Relaxed crystal structures

BiCuW2O8 (P-1), relaxed in HSE06:
{"group": "P-1", "cell": {"a": 5.035, "b": 6.061, "c": 6.192, "alpha": 109.45, "beta": 92.12, "gamma": 112.31}, "sites": [["Bi", "1a", 0, 0, 0], ["Cu", "1f", 0.5, 0, 0.5], ["W", "2i", 0.2469, 0.4796, 0.6647], ["O", "2i", 0.0203, 0.2613, 0.7798], ["O", "2i", 0.0286, 0.6874, 0.6616], ["O", "2i", 0.4621, 0.3001, 0.5243], ["O", "2i", 0.4983, 0.7292, 0.9164]]}

KBi4Cu3W8O32 (P-1), relaxed in HSE06:
{"group": "P-1", "cell": {"a": 8.113, "b": 9.494, "c": 9.928, "alpha": 66.73, "beta": 78.49, "gamma": 70.15}, "sites": [["K", "1a", 0, 0, 0], ["Bi", "1d", 0.5, 0, 0], ["Bi", "1g", 0, 0.5, 0.5], ["Bi", "2i", 0.2615, 0.7498, 0.7503], ["Cu", "1h", 0.5, 0.5, 0.5], ["Cu", "2i", 0.2633, 0.2298, 0.2546], ["W", "2i", 0.0682, 0.3898, 0.899], ["W", "2i", 0.2012, 0.8528, 0.3488], ["W", "2i", 0.3331, 0.6041, 0.1639], ["W", "2i", 0.4226, 0.119, 0.5998], ["O", "2i", 0.0016, 0.9772, 0.2781], ["O", "2i", 0.0739, 0.5882, 0.9075], ["O", "2i", 0.0753, 0.7232, 0.0918], ["O", "2i", 0.1297, 0.4523, 0.7077], ["O", "2i", 0.1487, 0.7904, 0.5445], ["O", "2i", 0.202, 0.6398, 0.3548], ["O", "2i", 0.2214, 0.2429, 0.5253], ["O", "2i", 0.2361, 0.4453, 0.1964], ["O", "2i", 0.2548, 0.2386, 0.98], ["O", "2i", 0.3081, 0.0091, 0.3164], ["O", "2i", 0.3295, 0.8244, 0.1576], ["O", "2i", 0.3592, 0.0438, 0.7928], ["O", "2i", 0.4019, 0.6683, 0.9754], ["O", "2i", 0.4368, 0.9046, 0.5915], ["O", "2i", 0.4635, 0.5225, 0.752], ["O", "2i", 0.4804, 0.7245, 0.421]]}

Bi4Cu4W7TeO32 (P1), relaxed in HSE06:
{"group": "P1", "cell": {"a": 8.141, "b": 9.262, "c": 10.067, "alpha": 66.62, "beta": 80.08, "gamma": 69.64}, "sites": [["Bi", "1a", 0.7476, 0.7478, 0.747], ["Bi", "1a", 1.0036, 1.0075, 1.0066], ["Bi", "1a", 0.2819, 0.2242, 0.2608], ["Bi", "1a", 0.4891, 0.4911, 0.5117], ["Cu", "1a", 1.0028, 0.4873, 0.5051], ["Cu", "1a", 0.2475, 0.7412, 0.7664], ["Cu", "1a", 0.4958, 0.9915, 1.0288], ["Cu", "1a", 0.7518, 0.2408, 0.2581], ["Te", "1a", 0.7102, 0.848, 0.355], ["W", "1a", 0.0733, 0.8753, 0.4157], ["W", "1a", 0.9379, 0.1018, 0.6173], ["W", "1a", 0.3193, 0.1256, 0.6609], ["W", "1a", 0.1765, 0.3622, 0.8585], ["W", "1a", 0.5561, 0.3767, 0.9152], ["W", "1a", 0.4282, 0.6141, 0.1099], ["W", "1a", 0.8192, 0.6177, 0.1629], ["O", "1a", 0.6835, 0.649, 0.3564], ["O", "1a", 0.6243, 0.8063, 0.5453], ["O", "1a", 0.8178, 0.011, 0.3337], ["O", "1a", 0.1579, 0.9246, 0.2383], ["O", "1a", 0.952, 0.7184, 0.434], ["O", "1a", 0.0731, 0.0715, 0.4317], ["O", "1a", 0.2571, 0.7184, 0.5132], ["O", "1a", 0.5045, 0.0004, 0.2654], ["O", "1a", 0.9333, 0.8889, 0.6187], ["O", "1a", 0.8879, 0.0411, 0.8094], ["O", "1a", 0.0448, 0.2596, 0.5847], ["O", "1a", 0.3762, 0.1913, 0.4701], ["O", "1a", 0.2157, 0.9669, 0.6898], ["O", "1a", 0.3151, 0.3382, 0.6642], ["O", "1a", 0.5207, 0.9973, 0.7388], ["O", "1a", 0.7374, 0.2307, 0.5415], ["O", "1a", 0.1837, 0.1493, 0.8491], ["O", "1a", 0.104, 0.2947, 0.0406], ["O", "1a", 0.2855, 0.514, 0.8429], ["O", "1a", 0.6144, 0.4378, 0.728], ["O", "1a", 0.4425, 0.2221, 0.9437], ["O", "1a", 0.5529, 0.5824, 0.9236], ["O", "1a", 0.7568, 0.2397, 0.994], ["O", "1a", 0.9829, 0.4993, 0.7678], ["O", "1a", 0.4294, 0.3937, 0.1156], ["O", "1a", 0.3652, 0.5519, 0.2978], ["O", "1a", 0.5423, 0.7633, 0.0852], ["O", "1a", 0.8795, 0.6814, 0.9781], ["O", "1a", 0.7006, 0.4684, 0.1918], ["O", "1a", 0.8205, 0.8353, 0.166], ["O", "1a", 0.015, 0.4839, 0.2458], ["O", "1a", 0.2294, 0.7506, 0.0283]]}

LuBi3Cu4W8O32 (P-1), relaxed in HSE06:
{"group": "P-1", "cell": {"a": 8.08, "b": 9.232, "c": 9.97, "alpha": 66.21, "beta": 79.26, "gamma": 69.76}, "sites": [["Lu", "1a", 0, 0, 0], ["Bi", "1h", 0.5, 0.5, 0.5], ["Bi", "2i", 0.2506, 0.2569, 0.2551], ["Cu", "1d", 0.5, 0, 0], ["Cu", "1g", 0, 0.5, 0.5], ["Cu", "2i", 0.2541, 0.7454, 0.7452], ["W", "2i", 0.0595, 0.8844, 0.3993], ["W", "2i", 0.19, 0.3576, 0.8542], ["W", "2i", 0.3274, 0.1235, 0.6563], ["W", "2i", 0.4251, 0.6211, 0.0968], ["O", "2i", 0.0116, 0.511, 0.2225], ["O", "2i", 0.0622, 0.269, 0.5642], ["O", "2i", 0.0673, 0.0915, 0.4016], ["O", "2i", 0.1145, 0.9405, 0.2086], ["O", "2i", 0.136, 0.2947, 0.0475], ["O", "2i", 0.1848, 0.1461, 0.8531], ["O", "2i", 0.2114, 0.974, 0.6744], ["O", "2i", 0.2247, 0.7592, 0.0174], ["O", "2i", 0.2588, 0.7448, 0.4789], ["O", "2i", 0.2989, 0.5171, 0.8212], ["O", "2i", 0.3232, 0.3351, 0.6608], ["O", "2i", 0.3641, 0.5497, 0.2879], ["O", "2i", 0.4055, 0.1828, 0.4713], ["O", "2i", 0.4335, 0.4057, 0.0925], ["O", "2i", 0.4653, 0.2259, 0.9241], ["O", "2i", 0.4776, 0.0171, 0.2538]]}

Bi4Cu4W7O29(SO3) (P1), relaxed in r2SCAN:
{"group": "P1", "cell": {"a": 7.992, "b": 9.378, "c": 9.963, "alpha": 64.37, "beta": 81.69, "gamma": 70.59}, "sites": [["Bi", "1a", 0.7476, 0.7478, 0.747], ["Bi", "1a", 1.0185, 1.0019, 1.0205], ["Bi", "1a", 0.2472, 0.242, 0.2526], ["Bi", "1a", 0.5255, 0.5109, 0.5014], ["Cu", "1a", 0.9485, 0.5173, 0.5148], ["Cu", "1a", 0.2792, 0.7561, 0.7413], ["Cu", "1a", 0.5146, 1.0012, 1.0457], ["Cu", "1a", 0.753, 0.2558, 0.237], ["S", "1a", 0.677, 0.9113, 0.3515], ["W", "1a", 0.0773, 0.8858, 0.4275], ["W", "1a", 0.9285, 0.1234, 0.6129], ["W", "1a", 0.3315, 0.1381, 0.655], ["W", "1a", 0.1848, 0.3664, 0.841], ["W", "1a", 0.553, 0.4016, 0.914], ["W", "1a", 0.4306, 0.6262, 0.1116], ["W", "1a", 0.8354, 0.6272, 0.1577], ["O", "1a", 0.7592, 0.5774, 0.3703], ["O", "1a", 0.5943, 0.8853, 0.5019], ["O", "1a", 0.8051, 0.0238, 0.33], ["O", "1a", 0.1629, 0.9479, 0.2411], ["O", "1a", 1.0017, 0.7164, 0.4563], ["O", "1a", 0.0421, 0.1164, 0.4135], ["O", "1a", 0.2814, 0.7768, 0.53], ["O", "1a", 0.5303, 0.0376, 0.2369], ["O", "1a", 0.9366, 0.9088, 0.6193], ["O", "1a", 0.8835, 0.0574, 0.8082], ["O", "1a", 0.038, 0.2828, 0.5789], ["O", "1a", 0.3709, 0.2116, 0.4592], ["O", "1a", 0.2094, 0.9875, 0.6838], ["O", "1a", 0.3336, 0.3427, 0.6565], ["O", "1a", 0.5359, 0.9936, 0.7391], ["O", "1a", 0.7152, 0.2562, 0.5348], ["O", "1a", 0.2067, 0.1473, 0.8514], ["O", "1a", 0.103, 0.3076, 0.026], ["O", "1a", 0.2848, 0.529, 0.821], ["O", "1a", 0.6368, 0.4582, 0.7258], ["O", "1a", 0.4551, 0.2353, 0.9407], ["O", "1a", 0.5254, 0.6292, 0.8927], ["O", "1a", 0.7495, 0.2754, 1.0182], ["O", "1a", 0.9878, 0.4916, 0.7338], ["O", "1a", 0.4165, 0.4259, 0.1027], ["O", "1a", 0.3563, 0.5702, 0.298], ["O", "1a", 0.5516, 0.776, 0.0942], ["O", "1a", 0.8664, 0.6668, 0.9592], ["O", "1a", 0.6878, 0.4834, 0.176], ["O", "1a", 0.8543, 0.8256, 0.1282], ["O", "1a", 0.0493, 0.4847, 0.2223], ["O", "1a", 0.231, 0.7831, 0.0135]]}

AgBi4Cu3W8O32 (P-1), relaxed in HSE06:
{"group": "P-1", "cell": {"a": 8.095, "b": 9.351, "c": 9.985, "alpha": 66.69, "beta": 79.15, "gamma": 70.03}, "sites": [["Ag", "1a", 0, 0, 0], ["Bi", "1d", 0.5, 0, 0], ["Bi", "1g", 0, 0.5, 0.5], ["Bi", "2i", 0.2561, 0.7554, 0.7524], ["Cu", "1h", 0.5, 0.5, 0.5], ["Cu", "2i", 0.2559, 0.2401, 0.2499], ["W", "2i", 0.0638, 0.3874, 0.8995], ["W", "2i", 0.1971, 0.8557, 0.3516], ["W", "2i", 0.3286, 0.6148, 0.1588], ["W", "2i", 0.4249, 0.118, 0.5996], ["O", "2i", 0.0039, 0.0159, 0.7206], ["O", "2i", 0.0699, 0.7482, 0.0762], ["O", "2i", 0.0719, 0.5891, 0.9044], ["O", "2i", 0.1309, 0.4402, 0.7117], ["O", "2i", 0.1451, 0.7924, 0.5451], ["O", "2i", 0.1954, 0.645, 0.3517], ["O", "2i", 0.2118, 0.4645, 0.1852], ["O", "2i", 0.2244, 0.2455, 0.5207], ["O", "2i", 0.2557, 0.2418, 0.9833], ["O", "2i", 0.3047, 0.0142, 0.3189], ["O", "2i", 0.3296, 0.8276, 0.1598], ["O", "2i", 0.3623, 0.0461, 0.7904], ["O", "2i", 0.4036, 0.6738, 0.9737], ["O", "2i", 0.4355, 0.9045, 0.592], ["O", "2i", 0.4741, 0.725, 0.4219], ["O", "2i", 0.4749, 0.5241, 0.7534]]}

RbBi4Cu3W8O32 (P-1), relaxed in r2SCAN:
{"group": "P-1", "cell": {"a": 8.142, "b": 9.506, "c": 9.907, "alpha": 66.94, "beta": 77.68, "gamma": 69.88}, "sites": [["Rb", "1a", 0, 0, 0], ["Bi", "1d", 0.5, 0, 0], ["Bi", "1g", 0, 0.5, 0.5], ["Bi", "2i", 0.2626, 0.7504, 0.7531], ["Cu", "1h", 0.5, 0.5, 0.5], ["Cu", "2i", 0.2697, 0.2234, 0.26], ["W", "2i", 0.0753, 0.3904, 0.897], ["W", "2i", 0.202, 0.8506, 0.353], ["W", "2i", 0.3414, 0.5981, 0.1681], ["W", "2i", 0.419, 0.122, 0.5988], ["O", "2i", 0.0001, 0.0267, 0.7122], ["O", "2i", 0.0737, 0.5889, 0.9071], ["O", "2i", 0.079, 0.7072, 0.1018], ["O", "2i", 0.137, 0.4529, 0.7041], ["O", "2i", 0.1511, 0.7859, 0.5511], ["O", "2i", 0.2071, 0.6352, 0.3594], ["O", "2i", 0.2163, 0.2417, 0.5241], ["O", "2i", 0.2561, 0.2349, 0.9832], ["O", "2i", 0.2621, 0.4298, 0.2049], ["O", "2i", 0.3087, 0.0072, 0.3204], ["O", "2i", 0.3312, 0.8233, 0.1609], ["O", "2i", 0.355, 0.0455, 0.7941], ["O", "2i", 0.4059, 0.6667, 0.9764], ["O", "2i", 0.439, 0.9032, 0.5927], ["O", "2i", 0.4505, 0.5183, 0.75], ["O", "2i", 0.4865, 0.7199, 0.4229]]}

Bi3Cu4InW8O32 (P-1), relaxed in r2SCAN:
{"group": "P-1", "cell": {"a": 8.006, "b": 9.225, "c": 9.86, "alpha": 65.92, "beta": 78.69, "gamma": 69.69}, "sites": [["Bi", "1a", 0, 0, 0], ["Bi", "2i", 0.2517, 0.2385, 0.2387], ["Cu", "1d", 0.5, 0, 0], ["Cu", "1g", 0, 0.5, 0.5], ["Cu", "2i", 0.2448, 0.7558, 0.7573], ["In", "1h", 0.5, 0.5, 0.5], ["W", "2i", 0.0806, 0.875, 0.4053], ["W", "2i", 0.1664, 0.3817, 0.8408], ["W", "2i", 0.3127, 0.1436, 0.6427], ["W", "2i", 0.4405, 0.6148, 0.1033], ["O", "2i", 0.0282, 0.4784, 0.2555], ["O", "2i", 0.0324, 0.2763, 0.5754], ["O", "2i", 0.0664, 0.0949, 0.4062], ["O", "2i", 0.0796, 0.3224, 0.0282], ["O", "2i", 0.1458, 0.9489, 0.2101], ["O", "2i", 0.1763, 0.1683, 0.8379], ["O", "2i", 0.2023, 0.9819, 0.6812], ["O", "2i", 0.2389, 0.7532, 0.0201], ["O", "2i", 0.2817, 0.7378, 0.4902], ["O", "2i", 0.2861, 0.529, 0.8263], ["O", "2i", 0.3156, 0.3599, 0.6402], ["O", "2i", 0.3698, 0.2021, 0.4464], ["O", "2i", 0.3839, 0.5609, 0.2984], ["O", "2i", 0.4343, 0.2299, 0.9403], ["O", "2i", 0.4356, 0.4066, 0.1019], ["O", "2i", 0.4845, 0.9841, 0.2743]]}

TlBi4Cu3W8O32 (P-1), relaxed in HSE06:
{"group": "P-1", "cell": {"a": 8.182, "b": 9.517, "c": 9.945, "alpha": 66.88, "beta": 77.94, "gamma": 69.93}, "sites": [["Tl", "1a", 0, 0, 0], ["Bi", "1d", 0.5, 0, 0], ["Bi", "1g", 0, 0.5, 0.5], ["Bi", "2i", 0.2631, 0.7502, 0.7515], ["Cu", "1h", 0.5, 0.5, 0.5], ["Cu", "2i", 0.2664, 0.2257, 0.2593], ["W", "2i", 0.0712, 0.3912, 0.8977], ["W", "2i", 0.2049, 0.8493, 0.3527], ["W", "2i", 0.3376, 0.5999, 0.1676], ["W", "2i", 0.4224, 0.12, 0.5992], ["O", "2i", 0.0046, 0.9715, 0.2878], ["O", "2i", 0.0756, 0.5874, 0.9099], ["O", "2i", 0.0763, 0.7136, 0.0995], ["O", "2i", 0.128, 0.4573, 0.7061], ["O", "2i", 0.1554, 0.7848, 0.5492], ["O", "2i", 0.2049, 0.6365, 0.3573], ["O", "2i", 0.2208, 0.2417, 0.5287], ["O", "2i", 0.252, 0.4369, 0.2019], ["O", "2i", 0.2536, 0.2368, 0.9774], ["O", "2i", 0.3078, 0.0068, 0.3207], ["O", "2i", 0.3328, 0.8218, 0.162], ["O", "2i", 0.3632, 0.0428, 0.7927], ["O", "2i", 0.4002, 0.6674, 0.9782], ["O", "2i", 0.4378, 0.9042, 0.5917], ["O", "2i", 0.4563, 0.5211, 0.7537], ["O", "2i", 0.4838, 0.7229, 0.4221]]}

Bi3Cu4ScW8O32 (P-1), relaxed in HSE06:
{"group": "P-1", "cell": {"a": 8.035, "b": 9.242, "c": 9.907, "alpha": 65.8, "beta": 78.68, "gamma": 69.51}, "sites": [["Bi", "1a", 0, 0, 0], ["Bi", "2i", 0.2504, 0.2397, 0.2415], ["Cu", "1d", 0.5, 0, 0], ["Cu", "1g", 0, 0.5, 0.5], ["Cu", "2i", 0.2451, 0.7571, 0.7557], ["Sc", "1h", 0.5, 0.5, 0.5], ["W", "2i", 0.0789, 0.8751, 0.4053], ["W", "2i", 0.1696, 0.3795, 0.8416], ["W", "2i", 0.3111, 0.1463, 0.6421], ["W", "2i", 0.4439, 0.6109, 0.106], ["O", "2i", 0.0248, 0.4785, 0.251], ["O", "2i", 0.0323, 0.275, 0.5757], ["O", "2i", 0.0672, 0.0936, 0.4077], ["O", "2i", 0.085, 0.3192, 0.0267], ["O", "2i", 0.1394, 0.9508, 0.2118], ["O", "2i", 0.1769, 0.1682, 0.8366], ["O", "2i", 0.2028, 0.9849, 0.6796], ["O", "2i", 0.2414, 0.7513, 0.0305], ["O", "2i", 0.2808, 0.734, 0.4838], ["O", "2i", 0.2838, 0.5285, 0.8287], ["O", "2i", 0.3191, 0.3592, 0.6403], ["O", "2i", 0.3631, 0.2065, 0.4466], ["O", "2i", 0.3964, 0.5532, 0.3004], ["O", "2i", 0.4345, 0.2326, 0.937], ["O", "2i", 0.4354, 0.4068, 0.1008], ["O", "2i", 0.4856, 0.9838, 0.2814]]}

LiBi4Cu3W8O32 (P-1), relaxed in HSE06:
{"group": "P-1", "cell": {"a": 8.101, "b": 9.233, "c": 9.978, "alpha": 66.44, "beta": 79.92, "gamma": 69.97}, "sites": [["Li", "1a", 0, 0, 0], ["Bi", "1d", 0.5, 0, 0], ["Bi", "1g", 0, 0.5, 0.5], ["Bi", "2i", 0.2459, 0.7427, 0.7468], ["Cu", "1h", 0.5, 0.5, 0.5], ["Cu", "2i", 0.2463, 0.2524, 0.2518], ["W", "2i", 0.0736, 0.3806, 0.902], ["W", "2i", 0.1687, 0.8786, 0.3411], ["W", "2i", 0.304, 0.642, 0.1458], ["W", "2i", 0.4408, 0.1205, 0.5947], ["O", "2i", 0.025, 0.9801, 0.7531], ["O", "2i", 0.0288, 0.7753, 0.0764], ["O", "2i", 0.0629, 0.5975, 0.9067], ["O", "2i", 0.0904, 0.8237, 0.5243], ["O", "2i", 0.1348, 0.4526, 0.7114], ["O", "2i", 0.1742, 0.6654, 0.3394], ["O", "2i", 0.1991, 0.4811, 0.1781], ["O", "2i", 0.2456, 0.2626, 0.5095], ["O", "2i", 0.275, 0.2516, 0.9838], ["O", "2i", 0.2907, 0.0242, 0.3209], ["O", "2i", 0.2998, 0.8567, 0.144], ["O", "2i", 0.3566, 0.7065, 0.9524], ["O", "2i", 0.3737, 0.0678, 0.7822], ["O", "2i", 0.4296, 0.9112, 0.5969], ["O", "2i", 0.4341, 0.7308, 0.4346], ["O", "2i", 0.4936, 0.4859, 0.7786]]}

NaBi4Cu3W8O32 (P-1), relaxed in HSE06:
{"group": "P-1", "cell": {"a": 8.056, "b": 9.376, "c": 9.945, "alpha": 66.57, "beta": 79.32, "gamma": 69.77}, "sites": [["Na", "1a", 0, 0, 0], ["Bi", "1d", 0.5, 0, 0], ["Bi", "1g", 0, 0.5, 0.5], ["Bi", "2i", 0.2492, 0.7441, 0.746], ["Cu", "1h", 0.5, 0.5, 0.5], ["Cu", "2i", 0.2503, 0.2451, 0.253], ["W", "2i", 0.0767, 0.3894, 0.8963], ["W", "2i", 0.1734, 0.8749, 0.3403], ["W", "2i", 0.3074, 0.631, 0.1516], ["W", "2i", 0.4372, 0.1202, 0.5959], ["O", "2i", 0.0209, 0.9858, 0.7515], ["O", "2i", 0.0354, 0.7522, 0.0907], ["O", "2i", 0.0639, 0.5977, 0.9079], ["O", "2i", 0.0966, 0.8227, 0.5255], ["O", "2i", 0.1394, 0.4619, 0.7051], ["O", "2i", 0.1795, 0.6608, 0.344], ["O", "2i", 0.2065, 0.4691, 0.1856], ["O", "2i", 0.2394, 0.2577, 0.5139], ["O", "2i", 0.2759, 0.2536, 0.9782], ["O", "2i", 0.2945, 0.0204, 0.3173], ["O", "2i", 0.3051, 0.8473, 0.1457], ["O", "2i", 0.3601, 0.6973, 0.9575], ["O", "2i", 0.3685, 0.0631, 0.7851], ["O", "2i", 0.4299, 0.9115, 0.5956], ["O", "2i", 0.4432, 0.73, 0.4327], ["O", "2i", 0.4878, 0.4947, 0.7731]]}

Bi4Cu4W7O29(SeO3) (P1), relaxed in HSE06:
{"group": "P1", "cell": {"a": 8.263, "b": 9.292, "c": 9.997, "alpha": 65.27, "beta": 78.92, "gamma": 68.77}, "sites": [["Bi", "1a", 0.7476, 0.7478, 0.747], ["Bi", "1a", 0.9847, 0.9988, 1.0391], ["Bi", "1a", 0.2385, 0.2459, 0.295], ["Bi", "1a", 0.4584, 0.5219, 0.5242], ["Cu", "1a", 1.0004, 0.4965, 0.5333], ["Cu", "1a", 0.2578, 0.7443, 0.7407], ["Cu", "1a", 0.4721, 1.0064, 1.065], ["Cu", "1a", 0.7459, 0.272, 0.2754], ["Se", "1a", 0.6291, 0.8703, 0.3734], ["W", "1a", 0.0382, 0.8888, 0.4301], ["W", "1a", 0.9495, 0.1152, 0.6312], ["W", "1a", 0.3345, 0.1212, 0.684], ["W", "1a", 0.1815, 0.3499, 0.8863], ["W", "1a", 0.549, 0.3987, 0.9214], ["W", "1a", 0.3991, 0.6259, 0.1198], ["W", "1a", 0.7793, 0.6555, 0.1514], ["O", "1a", 0.6353, 0.691, 0.3528], ["O", "1a", 0.5515, 0.8271, 0.5458], ["O", "1a", 0.8437, 0.0472, 0.3464], ["O", "1a", 0.1605, 0.8887, 0.267], ["O", "1a", 0.944, 0.7207, 0.4909], ["O", "1a", 0.0923, 0.078, 0.4494], ["O", "1a", 0.2532, 0.7304, 0.5549], ["O", "1a", 0.4426, 0.0136, 0.2679], ["O", "1a", 0.938, 0.9031, 0.6458], ["O", "1a", 0.8968, 0.064, 0.8254], ["O", "1a", 0.0709, 0.2655, 0.5957], ["O", "1a", 0.4012, 0.1833, 0.4953], ["O", "1a", 0.2281, 0.9652, 0.7112], ["O", "1a", 0.3186, 0.3343, 0.6894], ["O", "1a", 0.5344, 0.9851, 0.7654], ["O", "1a", 0.7574, 0.2517, 0.5505], ["O", "1a", 0.2054, 0.1339, 0.8868], ["O", "1a", 0.1271, 0.2837, 0.0796], ["O", "1a", 0.2744, 0.5211, 0.8513], ["O", "1a", 0.597, 0.4606, 0.7268], ["O", "1a", 0.4518, 0.2281, 0.9593], ["O", "1a", 0.5309, 0.616, 0.9113], ["O", "1a", 0.7486, 0.271, 0.9976], ["O", "1a", 0.9833, 0.4735, 0.8055], ["O", "1a", 0.4168, 0.4173, 0.1132], ["O", "1a", 0.3227, 0.5644, 0.3041], ["O", "1a", 0.5036, 0.79, 0.0894], ["O", "1a", 0.8427, 0.6772, 0.9655], ["O", "1a", 0.6547, 0.501, 0.1998], ["O", "1a", 0.7797, 0.8694, 0.1183], ["O", "1a", -0.0334, 0.52, 0.2455], ["O", "1a", 0.2031, 0.765, 0.0275]]}
